Relaxed structures from a DFT study of these cases:
- Hf in place of one Ta atom in the top plane of the Ta(110) surface
- Hf in place of one Ta atom 2.2 Å below the Ta(110) surface
- Hf in place of one Ta atom 4.6 Å below the Ta(110) surface

They can include metastable forms, forms that only their symmetry keeps from distorting, and reference structures, such as a clean host or a free molecule. Many lattices were held, and may come from another functional. Learned potentials proposed many of the starting structures, and made any amorphous part.

A slab (1 Hf and 47 Ta atoms), relaxed in rev-vdW-DF2 with the first 16 atoms held:
48
Lattice="8.0841 0 0 -2.6947 7.6218 0 0 0 25.2" pbc="T T F"
Ta 4.042 0 5.5
Ta 6.737 0.953 5.5
Ta 1.347 1.906 5.5
Ta 4.042 2.858 5.5
Ta -1.347 3.811 5.5
Ta 1.347 4.764 5.5
Ta 4.042 5.716 5.5
Ta -1.347 6.669 5.5
Ta 0 0 7.834
Ta 2.695 0.953 7.834
Ta 5.389 1.906 7.834
Ta 0 2.858 7.834
Ta 2.695 3.811 7.834
Ta 5.389 4.764 7.834
Ta 0 5.716 7.834
Ta 2.695 6.669 7.834
Ta 4.039 0.001 10.149
Ta 4.043 5.714 10.149
Ta 6.736 0.952 10.151
Ta 1.344 1.906 10.151
Ta 4.041 2.857 10.15
Ta -1.346 3.808 10.151
Ta 1.347 4.763 10.151
Ta -1.348 6.668 10.15
Ta 8.079 0.003 12.5
Ta 2.695 0.95 12.495
Ta 5.393 1.902 12.5
Ta -0.002 2.857 12.511
Ta 2.688 3.812 12.5
Ta 5.386 4.764 12.495
Ta 0.002 5.711 12.5
Ta 2.693 6.668 12.487
Ta 4.037 0 14.829
Ta 1.346 1.904 14.831
Ta 4.04 2.857 14.811
Ta 6.734 3.81 14.83
Ta 4.043 5.713 14.829
Ta -1.349 6.668 14.811
Ta 6.74 0.959 14.851
Ta 1.34 4.754 14.851
Ta 2.668 0.969 17.072
Ta 5.315 1.882 17.066
Ta 2.765 3.832 17.067
Ta 5.412 4.745 17.073
Ta -0.005 5.79 17.067
Ta 2.693 6.668 17.076
Ta 5.391 7.545 17.066
Hf -0.002 2.857 17.241

A slab (1 Hf and 47 Ta atoms), relaxed in rev-vdW-DF2 with the first 16 atoms held:
48
Lattice="8.0841 0 0 -2.6947 7.6218 0 0 0 25.2" pbc="T T F"
Ta 4.042 0 5.5
Ta 6.737 0.953 5.5
Ta 1.347 1.906 5.5
Ta 4.042 2.858 5.5
Ta -1.347 3.811 5.5
Ta 1.347 4.764 5.5
Ta 4.042 5.716 5.5
Ta -1.347 6.669 5.5
Ta 0 0 7.834
Ta 2.695 0.953 7.834
Ta 5.389 1.906 7.834
Ta 0 2.858 7.834
Ta 2.695 3.811 7.834
Ta 5.389 4.764 7.834
Ta 0 5.716 7.834
Ta 2.695 6.669 7.834
Ta 1.347 1.904 10.146
Ta 6.73 3.814 10.146
Ta 4.041 5.715 10.148
Ta 1.352 7.617 10.146
Ta 6.738 0.951 10.155
Ta 4.04 2.857 10.155
Ta 1.347 4.761 10.155
Ta -1.349 6.669 10.155
Ta 0.007 0.01 12.511
Ta 2.715 0.937 12.462
Ta 5.388 1.904 12.502
Ta -0.022 2.872 12.463
Ta 2.686 3.799 12.511
Ta 5.382 4.767 12.509
Ta -0.001 5.715 12.502
Ta 2.7 6.664 12.509
Ta 4.031 0.007 14.843
Ta 6.706 0.94 14.85
Ta -1.337 3.803 14.843
Ta -1.349 6.636 14.85
Hf 1.347 1.905 14.859
Ta 4.072 2.87 14.85
Ta 1.348 4.795 14.85
Ta 4.042 5.716 14.851
Ta 0.017 0.024 17.082
Ta 2.752 0.912 17.139
Ta 5.389 1.905 17.111
Ta -0.058 2.898 17.139
Ta 2.677 3.785 17.082
Ta 5.381 4.769 17.088
Ta -0.001 5.716 17.111
Ta 2.703 6.663 17.088

A slab (1 Hf and 47 Ta atoms), relaxed in rev-vdW-DF2 with the first 16 atoms held:
48
Lattice="8.0841 0 0 -2.6947 7.6218 0 0 0 25.2" pbc="T T F"
Ta 4.042 0 5.5
Ta 6.737 0.953 5.5
Ta 1.347 1.906 5.5
Ta 4.042 2.858 5.5
Ta -1.347 3.811 5.5
Ta 1.347 4.764 5.5
Ta 4.042 5.716 5.5
Ta -1.347 6.669 5.5
Ta 0 0 7.834
Ta 2.695 0.953 7.834
Ta 5.389 1.906 7.834
Ta 0 2.858 7.834
Ta 2.695 3.811 7.834
Ta 5.389 4.764 7.834
Ta 0 5.716 7.834
Ta 2.695 6.669 7.834
Ta 6.754 0.939 10.117
Ta 4.023 2.87 10.116
Ta 4.044 0.002 10.162
Ta 1.346 1.904 10.153
Ta 6.734 3.806 10.162
Ta 1.346 4.763 10.159
Ta 4.041 5.715 10.153
Ta -1.348 6.668 10.159
Ta 8.061 0.014 12.514
Ta 2.65 0.928 12.519
Hf 5.388 1.904 12.514
Ta 0.042 2.879 12.519
Ta 2.715 3.794 12.514
Ta 5.395 4.811 12.519
Ta -0.001 5.715 12.513
Ta 2.686 6.619 12.519
Ta 4.043 0.002 14.853
Ta 6.751 0.939 14.9
Ta 1.346 1.903 14.864
Ta 4.024 2.867 14.9
Ta 6.732 3.805 14.853
Ta 1.345 4.762 14.856
Ta 4.04 5.714 14.864
Ta -1.348 6.666 14.856
Ta 2.694 0.944 17.102
Ta 5.387 1.903 17.11
Ta -0.004 2.862 17.102
Ta 2.689 3.811 17.115
Ta 5.394 4.762 17.102
Ta -0.002 5.714 17.109
Ta 2.687 6.666 17.102
Ta -2.693 7.616 17.115
